Relaxed structures from a DFT study of RuHCl(CO)3 adsorbed on Al-terminated RuAl(100)

They can include metastable forms and reference structures, such as a clean host or a free molecule. Learned potentials proposed many of the starting structures, and made any amorphous part.

A slab (Al48C3ClHO3Ru37), relaxed in rev-vdW-DF2 with the first 48 atoms held:
93
Lattice="10.7907 0 0 -4.1503 9.9606 0 0 0 27.5" pbc="T T F"
Al 0 0 6
Al 4.15 0.83 6
Al 8.3 1.66 6
Al 1.66 2.49 6
Al 5.81 3.32 6
Al -0.83 4.15 6
Al 3.32 4.98 6
Al 7.471 5.81 6
Al 0.83 6.64 6
Al 4.98 7.471 6
Al -1.66 8.3 6
Al 2.49 9.131 6
Ru 2.075 0.415 7.496
Ru 6.225 1.245 7.496
Ru -0.415 2.075 7.496
Ru 3.735 2.905 7.496
Ru 7.886 3.735 7.496
Ru 1.245 4.565 7.496
Ru 5.395 5.395 7.496
Ru -1.245 6.225 7.496
Ru 2.905 7.056 7.496
Ru 7.055 7.886 7.496
Ru 0.415 8.716 7.496
Ru 4.565 9.546 7.496
Al 0 0 8.993
Al 4.15 0.83 8.993
Al 8.3 1.66 8.993
Al 1.66 2.49 8.993
Al 5.81 3.32 8.993
Al -0.83 4.15 8.993
Al 3.32 4.98 8.993
Al 7.471 5.81 8.993
Al 0.83 6.64 8.993
Al 4.98 7.471 8.993
Al -1.66 8.3 8.993
Al 2.49 9.131 8.993
Ru 2.075 0.415 10.489
Ru 6.225 1.245 10.489
Ru -0.415 2.075 10.489
Ru 3.735 2.905 10.489
Ru 7.886 3.735 10.489
Ru 1.245 4.565 10.489
Ru 5.395 5.395 10.489
Ru -1.245 6.225 10.489
Ru 2.905 7.056 10.489
Ru 7.055 7.886 10.489
Ru 0.415 8.716 10.489
Ru 4.565 9.546 10.489
Al 1.657 2.513 11.934
Al 4.168 0.809 11.968
Al 8.292 1.659 11.963
Al 5.815 3.319 11.967
Al -0.846 4.171 11.971
Al 3.324 4.988 11.958
Al 7.503 5.809 12.002
Al 0.801 6.654 12.004
Al 4.994 7.471 11.957
Al -1.637 8.281 11.996
Al 2.467 9.133 11.988
Al 6.621 9.94 11.951
Ru 2.058 0.465 13.439
Ru 6.224 1.227 13.52
Ru -0.414 2.051 13.478
Ru 3.728 2.914 13.5
Ru 7.889 3.745 13.536
Ru 1.227 4.566 13.502
Ru 5.406 5.391 13.533
Ru 2.934 7.081 13.486
Ru 7.063 7.868 13.508
Ru 4.542 9.542 13.531
Ru 0.412 8.68 13.659
Ru -1.26 6.262 13.841
Al 4.138 0.859 14.761
Al 8.292 1.665 14.778
Al 1.655 2.499 14.77
Al 5.81 3.287 14.781
Al -0.809 4.034 14.785
Al 3.326 4.991 14.754
Al 4.988 7.476 14.782
Al -1.761 8.53 14.829
Al 6.623 9.942 14.754
Al 1.025 6.567 14.868
Al 7.349 5.749 14.959
Al 2.508 9.142 14.969
C -1.469 6.582 15.853
O -2.472 6.104 16.542
H 1.035 6.629 16.624
Ru -0.128 7.905 16.764
Cl 2.186 9.167 17.239
C -1.259 9.335 17.355
O 2.259 0.187 17.888
C -0.395 7.062 18.433
O -0.605 6.503 19.417

A slab (Al48C3ClHO3Ru37), relaxed in rev-vdW-DF2 with the first 48 atoms held:
93
Lattice="10.7907 0 0 -4.1503 9.9606 0 0 0 27.5" pbc="T T F"
Al 0 0 6
Al 4.15 0.83 6
Al 8.3 1.66 6
Al 1.66 2.49 6
Al 5.81 3.32 6
Al -0.83 4.15 6
Al 3.32 4.98 6
Al 7.471 5.81 6
Al 0.83 6.64 6
Al 4.98 7.471 6
Al -1.66 8.3 6
Al 2.49 9.131 6
Ru 2.075 0.415 7.496
Ru 6.225 1.245 7.496
Ru -0.415 2.075 7.496
Ru 3.735 2.905 7.496
Ru 7.886 3.735 7.496
Ru 1.245 4.565 7.496
Ru 5.395 5.395 7.496
Ru -1.245 6.225 7.496
Ru 2.905 7.056 7.496
Ru 7.055 7.886 7.496
Ru 0.415 8.716 7.496
Ru 4.565 9.546 7.496
Al 0 0 8.993
Al 4.15 0.83 8.993
Al 8.3 1.66 8.993
Al 1.66 2.49 8.993
Al 5.81 3.32 8.993
Al -0.83 4.15 8.993
Al 3.32 4.98 8.993
Al 7.471 5.81 8.993
Al 0.83 6.64 8.993
Al 4.98 7.471 8.993
Al -1.66 8.3 8.993
Al 2.49 9.131 8.993
Ru 2.075 0.415 10.489
Ru 6.225 1.245 10.489
Ru -0.415 2.075 10.489
Ru 3.735 2.905 10.489
Ru 7.886 3.735 10.489
Ru 1.245 4.565 10.489
Ru 5.395 5.395 10.489
Ru -1.245 6.225 10.489
Ru 2.905 7.056 10.489
Ru 7.055 7.886 10.489
Ru 0.415 8.716 10.489
Ru 4.565 9.546 10.489
Al 0.001 0 11.982
Al 4.138 0.822 11.98
Al 8.304 1.66 11.98
Al 1.668 2.484 11.983
Al 5.805 3.329 11.977
Al -0.839 4.155 11.971
Al 3.325 4.976 11.97
Al 7.471 5.799 11.974
Al 0.823 6.641 11.973
Al 4.982 7.47 11.976
Al -1.647 8.314 11.981
Al 2.489 9.134 11.98
Ru 6.222 1.248 13.502
Ru -0.393 2.081 13.5
Ru 3.711 2.903 13.533
Ru 7.882 3.723 13.548
Ru 1.245 4.545 13.514
Ru 5.393 5.406 13.543
Ru -1.241 6.229 13.531
Ru 2.902 7.057 13.494
Ru 7.061 7.885 13.495
Ru 4.567 9.538 13.531
Ru 2.056 0.435 13.562
Ru 0.43 8.715 13.558
Al 4.152 0.837 14.8
Al 8.327 1.641 14.824
Al 5.789 3.305 14.793
Al -0.824 4.134 14.79
Al 3.308 4.992 14.787
Al 7.471 5.824 14.796
Al 0.853 6.62 14.794
Al 4.98 7.471 14.85
Al -1.675 8.316 14.797
Al 10.775 0.002 14.864
Al 2.508 9.139 14.867
Al 1.645 2.494 15.009
H 4.839 7.867 16.617
Ru 4.565 9.566 16.672
Cl 1.58 2.577 17.209
C 8.463 1.383 17.356
C 2.982 8.975 17.591
C 6.242 9.433 17.609
O 8.333 2.352 17.98
O 2.107 8.587 18.244
O -3.609 9.232 18.252

A slab (Al48C3ClHO3Ru37), relaxed in rev-vdW-DF2 with the first 48 atoms held:
93
Lattice="10.7907 0 0 -4.1503 9.9606 0 0 0 27.5" pbc="T T F"
Al 0 0 6
Al 4.15 0.83 6
Al 8.3 1.66 6
Al 1.66 2.49 6
Al 5.81 3.32 6
Al -0.83 4.15 6
Al 3.32 4.98 6
Al 7.471 5.81 6
Al 0.83 6.64 6
Al 4.98 7.471 6
Al -1.66 8.3 6
Al 2.49 9.131 6
Ru 2.075 0.415 7.496
Ru 6.225 1.245 7.496
Ru -0.415 2.075 7.496
Ru 3.735 2.905 7.496
Ru 7.886 3.735 7.496
Ru 1.245 4.565 7.496
Ru 5.395 5.395 7.496
Ru -1.245 6.225 7.496
Ru 2.905 7.056 7.496
Ru 7.055 7.886 7.496
Ru 0.415 8.716 7.496
Ru 4.565 9.546 7.496
Al 0 0 8.993
Al 4.15 0.83 8.993
Al 8.3 1.66 8.993
Al 1.66 2.49 8.993
Al 5.81 3.32 8.993
Al -0.83 4.15 8.993
Al 3.32 4.98 8.993
Al 7.471 5.81 8.993
Al 0.83 6.64 8.993
Al 4.98 7.471 8.993
Al -1.66 8.3 8.993
Al 2.49 9.131 8.993
Ru 2.075 0.415 10.489
Ru 6.225 1.245 10.489
Ru -0.415 2.075 10.489
Ru 3.735 2.905 10.489
Ru 7.886 3.735 10.489
Ru 1.245 4.565 10.489
Ru 5.395 5.395 10.489
Ru -1.245 6.225 10.489
Ru 2.905 7.056 10.489
Ru 7.055 7.886 10.489
Ru 0.415 8.716 10.489
Ru 4.565 9.546 10.489
Al 4.155 0.831 11.967
Al 8.298 1.657 11.969
Al 1.66 2.491 11.963
Al 5.809 3.343 11.996
Al -0.823 4.151 11.968
Al 3.342 4.99 11.995
Al 7.449 5.807 11.995
Al 0.83 6.642 11.973
Al 4.982 7.449 11.998
Al -1.666 8.297 11.969
Al 2.487 9.131 11.973
Al 6.641 9.953 11.967
Ru 2.076 0.414 13.506
Ru 6.222 1.258 13.536
Ru -0.406 2.07 13.519
Ru 3.736 2.913 13.498
Ru 7.891 3.738 13.503
Ru 1.259 4.566 13.516
Ru -1.255 6.223 13.515
Ru 2.91 7.05 13.533
Ru 7.046 7.87 13.53
Ru 0.405 8.721 13.526
Ru 4.567 9.539 13.514
Ru 5.394 5.404 13.629
Al 4.14 0.853 14.789
Al 8.304 1.665 14.781
Al 1.682 2.493 14.783
Al -0.829 4.151 14.779
Al 0.832 6.637 14.786
Al -1.682 8.293 14.79
Al 2.491 9.126 14.78
Al 6.644 9.944 14.781
Al 5.813 3.321 14.897
Al 3.308 4.974 14.934
Al 7.488 5.805 14.934
Al 4.971 7.498 14.941
H 5.779 3.479 16.741
Ru 5.456 5.105 16.856
C 3.44 4.711 17.032
C 7.466 5.516 17.033
Cl 4.958 7.584 17.214
O 2.685 4.418 17.894
O 8.275 5.543 17.895
C 5.527 4.744 18.696
O 5.579 4.48 19.815

A slab (Al48C3ClHO3Ru37), relaxed in rev-vdW-DF2 with the first 48 atoms held:
93
Lattice="10.7907 0 0 -4.1503 9.9606 0 0 0 27.5" pbc="T T F"
Al 0 0 6
Al 4.15 0.83 6
Al 8.3 1.66 6
Al 1.66 2.49 6
Al 5.81 3.32 6
Al -0.83 4.15 6
Al 3.32 4.98 6
Al 7.471 5.81 6
Al 0.83 6.64 6
Al 4.98 7.471 6
Al -1.66 8.3 6
Al 2.49 9.131 6
Ru 2.075 0.415 7.496
Ru 6.225 1.245 7.496
Ru -0.415 2.075 7.496
Ru 3.735 2.905 7.496
Ru 7.886 3.735 7.496
Ru 1.245 4.565 7.496
Ru 5.395 5.395 7.496
Ru -1.245 6.225 7.496
Ru 2.905 7.056 7.496
Ru 7.055 7.886 7.496
Ru 0.415 8.716 7.496
Ru 4.565 9.546 7.496
Al 0 0 8.993
Al 4.15 0.83 8.993
Al 8.3 1.66 8.993
Al 1.66 2.49 8.993
Al 5.81 3.32 8.993
Al -0.83 4.15 8.993
Al 3.32 4.98 8.993
Al 7.471 5.81 8.993
Al 0.83 6.64 8.993
Al 4.98 7.471 8.993
Al -1.66 8.3 8.993
Al 2.49 9.131 8.993
Ru 2.075 0.415 10.489
Ru 6.225 1.245 10.489
Ru -0.415 2.075 10.489
Ru 3.735 2.905 10.489
Ru 7.886 3.735 10.489
Ru 1.245 4.565 10.489
Ru 5.395 5.395 10.489
Ru -1.245 6.225 10.489
Ru 2.905 7.056 10.489
Ru 7.055 7.886 10.489
Ru 0.415 8.716 10.489
Ru 4.565 9.546 10.489
Al 4.147 0.831 11.972
Al 8.308 1.645 11.982
Al 1.65 2.486 11.976
Al 5.788 3.321 11.962
Al -0.815 4.139 11.978
Al 3.331 4.983 11.975
Al 7.459 5.838 11.982
Al 0.832 6.641 11.964
Al 4.99 7.477 11.988
Al -1.673 8.302 11.977
Al 2.503 9.133 11.974
Al 6.64 9.949 12.004
Ru 7.875 3.743 13.432
Ru 2.058 0.413 13.541
Ru 6.234 1.246 13.53
Ru 3.727 2.905 13.519
Ru 1.243 4.569 13.52
Ru -1.255 6.212 13.499
Ru 2.906 7.054 13.519
Ru 0.42 8.718 13.515
Ru -0.433 2.062 13.562
Ru 5.42 5.401 13.567
Ru 7.059 7.877 13.586
Ru 4.583 9.565 13.557
Al 4.143 0.833 14.788
Al 1.644 2.502 14.799
Al 5.826 3.314 14.768
Al 3.322 4.979 14.794
Al 0.811 6.633 14.782
Al 4.975 7.484 14.811
Al -1.648 8.284 14.79
Al 2.508 9.134 14.793
Al 8.288 1.705 14.905
Al -0.839 4.15 14.851
Al 7.516 5.778 14.944
Al -4.145 9.952 14.984
H 8.203 1.823 16.712
C 8.888 4.314 16.695
O 7.981 5.156 16.834
Cl 0.008 0.191 17.243
Ru 9.602 2.667 17.293
C 0.397 3.447 18.077
O 1.325 3.914 18.573
C 8.785 2.324 18.941
O 8.227 2.189 19.944

A slab (Al48C3ClHO3Ru37), relaxed in rev-vdW-DF2 with the first 48 atoms held:
93
Lattice="10.7907 0 0 -4.1503 9.9606 0 0 0 27.5" pbc="T T F"
Al 0 0 6
Al 4.15 0.83 6
Al 8.3 1.66 6
Al 1.66 2.49 6
Al 5.81 3.32 6
Al -0.83 4.15 6
Al 3.32 4.98 6
Al 7.471 5.81 6
Al 0.83 6.64 6
Al 4.98 7.471 6
Al -1.66 8.3 6
Al 2.49 9.131 6
Ru 2.075 0.415 7.496
Ru 6.225 1.245 7.496
Ru -0.415 2.075 7.496
Ru 3.735 2.905 7.496
Ru 7.886 3.735 7.496
Ru 1.245 4.565 7.496
Ru 5.395 5.395 7.496
Ru -1.245 6.225 7.496
Ru 2.905 7.056 7.496
Ru 7.055 7.886 7.496
Ru 0.415 8.716 7.496
Ru 4.565 9.546 7.496
Al 0 0 8.993
Al 4.15 0.83 8.993
Al 8.3 1.66 8.993
Al 1.66 2.49 8.993
Al 5.81 3.32 8.993
Al -0.83 4.15 8.993
Al 3.32 4.98 8.993
Al 7.471 5.81 8.993
Al 0.83 6.64 8.993
Al 4.98 7.471 8.993
Al -1.66 8.3 8.993
Al 2.49 9.131 8.993
Ru 2.075 0.415 10.489
Ru 6.225 1.245 10.489
Ru -0.415 2.075 10.489
Ru 3.735 2.905 10.489
Ru 7.886 3.735 10.489
Ru 1.245 4.565 10.489
Ru 5.395 5.395 10.489
Ru -1.245 6.225 10.489
Ru 2.905 7.056 10.489
Ru 7.055 7.886 10.489
Ru 0.415 8.716 10.489
Ru 4.565 9.546 10.489
Al -0.008 0.031 11.944
Al 4.156 0.832 11.949
Al 1.634 2.493 11.948
Al 8.296 1.69 11.99
Al 5.831 3.329 12.002
Al -0.857 4.152 12.02
Al 3.353 4.994 11.985
Al 7.468 5.783 12.02
Al 0.829 6.636 11.96
Al 4.982 7.432 11.965
Al -1.649 8.289 11.951
Al 2.494 9.12 11.953
Ru 2.066 0.418 13.485
Ru 6.243 1.242 13.522
Ru -0.444 2.106 13.537
Ru 3.695 2.909 13.464
Ru 1.285 4.575 13.498
Ru -1.247 6.207 13.542
Ru 2.922 7.032 13.523
Ru 7.051 7.937 13.453
Ru 0.426 8.719 13.483
Ru 4.571 9.52 13.475
Ru 5.428 5.356 13.63
Ru 7.908 3.78 14.169
Al 4.129 0.82 14.747
Al 0.004 0.023 14.769
Al 8.326 1.486 14.835
Al 1.667 2.479 14.764
Al 0.842 6.655 14.771
Al 4.984 7.468 14.777
Al -1.637 8.318 14.755
Al 2.489 9.101 14.772
Al 5.585 3.172 14.857
Al 7.489 6.12 14.919
Al -0.551 4.19 14.978
Al 3.302 4.977 14.995
C 8.344 3.952 16.109
O -1.321 3.996 16.707
Ru 6.565 4.553 16.741
H 7.233 6.135 16.689
Cl 3.116 4.975 17.207
C 5.886 2.867 17.358
O 5.551 1.91 17.922
C 6.707 5.023 18.573
O 6.811 5.299 19.688
